Relaxed structures: Cu(001) on BaF2(111) (fluorite structure)

The metal film is strained to fit the substrate, and the learned potential PET-MAD placed it. DFT then relaxed the substrate's upper half and the film's two nearest planes, with the rest of the film rigid.

The substrate's slab alone (18 Ba and 36 F atoms), relaxed in r2SCAN+rVV10:
54
Lattice="6.5353 3.7731 0 -6.5353 11.3194 0 0 0 27.436" pbc="T T F"
F 0.006 2.515 5.5
F -2.173 6.288 5.5
F 2.184 6.288 5.5
F -4.351 10.062 5.5
F 0.006 10.062 5.5
F -2.173 13.835 5.5
Ba 0.002 5.03 6.322
Ba 4.359 5.03 6.322
Ba -2.176 8.803 6.322
Ba 2.18 8.803 6.322
Ba -4.355 12.577 6.322
Ba 0.002 12.577 6.322
F -2.172 3.773 7.232
F 2.184 3.773 7.232
F -4.351 7.547 7.232
F 0.006 7.547 7.232
F -6.529 11.32 7.232
F -2.172 11.32 7.232
F 2.18 1.259 8.972
F 0.002 5.032 8.972
F 4.359 5.032 8.972
F -2.177 8.805 8.972
F 2.18 8.805 8.972
F 0.002 12.578 8.972
Ba 0 0 9.886
Ba -2.178 3.773 9.886
Ba 2.178 3.773 9.886
Ba -4.357 7.546 9.886
Ba 0 7.546 9.886
Ba -2.178 11.319 9.886
F 0.004 2.516 10.798
F 4.361 2.516 10.798
F -2.175 6.289 10.798
F 2.182 6.289 10.798
F -4.353 10.063 10.798
F 0.004 10.063 10.798
F -2.173 3.771 12.54
F 2.184 3.771 12.54
F -4.351 7.544 12.54
F 0.005 7.544 12.54
F -6.53 11.317 12.54
F -2.173 11.317 12.54
Ba 0.003 2.513 13.449
Ba -2.176 6.286 13.449
Ba 2.181 6.286 13.449
Ba -4.354 10.059 13.449
Ba 0.003 10.059 13.449
Ba -2.176 13.832 13.449
F 0.005 5.028 14.268
F 4.362 5.028 14.268
F -2.173 8.802 14.268
F 2.184 8.802 14.268
F -4.352 12.575 14.268
F 0.005 12.575 14.268

The strained film alone (60 Cu atoms), relaxed in r2SCAN+rVV10:
60
Lattice="6.5353 3.7731 0 -6.5353 11.3194 0 0 0 27.436" pbc="T T F"
Cu 0.649 1.717 16.683
Cu 2.828 2.974 16.683
Cu -0.658 3.981 16.683
Cu 5.006 4.232 16.683
Cu 1.521 5.238 16.683
Cu -1.965 6.245 16.683
Cu 3.699 6.496 16.683
Cu 0.214 7.502 16.683
Cu -3.272 8.508 16.683
Cu 2.392 8.76 16.683
Cu -1.093 9.766 16.683
Cu -4.579 10.772 16.683
Cu 1.085 11.024 16.683
Cu -2.4 12.03 16.683
Cu -0.222 13.288 16.683
Cu -1.093 2.22 18.368
Cu 1.085 3.478 18.368
Cu -2.4 4.484 18.368
Cu 3.264 4.735 18.368
Cu -0.222 5.741 18.368
Cu -3.707 6.748 18.368
Cu 1.957 6.999 18.368
Cu -1.529 8.005 18.368
Cu -5.014 9.012 18.368
Cu 0.65 9.263 18.368
Cu -2.836 10.269 18.368
Cu -6.321 11.275 18.368
Cu -0.658 11.527 18.368
Cu -4.143 12.533 18.368
Cu -1.965 13.791 18.368
Cu 0.65 1.717 20.119
Cu 2.829 2.975 20.119
Cu -0.657 3.981 20.119
Cu 5.007 4.233 20.119
Cu 1.522 5.239 20.119
Cu -1.964 6.245 20.119
Cu 3.7 6.497 20.119
Cu 0.215 7.503 20.119
Cu -3.271 8.509 20.119
Cu 2.393 8.761 20.119
Cu -1.092 9.767 20.119
Cu -4.578 10.773 20.119
Cu 1.086 11.025 20.119
Cu -2.399 12.031 20.119
Cu -0.221 13.288 20.119
Cu -1.092 2.221 21.9
Cu 1.086 3.478 21.9
Cu -2.399 4.485 21.9
Cu 3.265 4.736 21.9
Cu -0.221 5.742 21.9
Cu -3.706 6.748 21.9
Cu 1.957 7 21.9
Cu -1.528 8.006 21.9
Cu -5.013 9.012 21.9
Cu 0.65 9.264 21.9
Cu -2.835 10.27 21.9
Cu -6.321 11.276 21.9
Cu -0.657 11.528 21.9
Cu -4.142 12.534 21.9
Cu -1.964 13.792 21.9
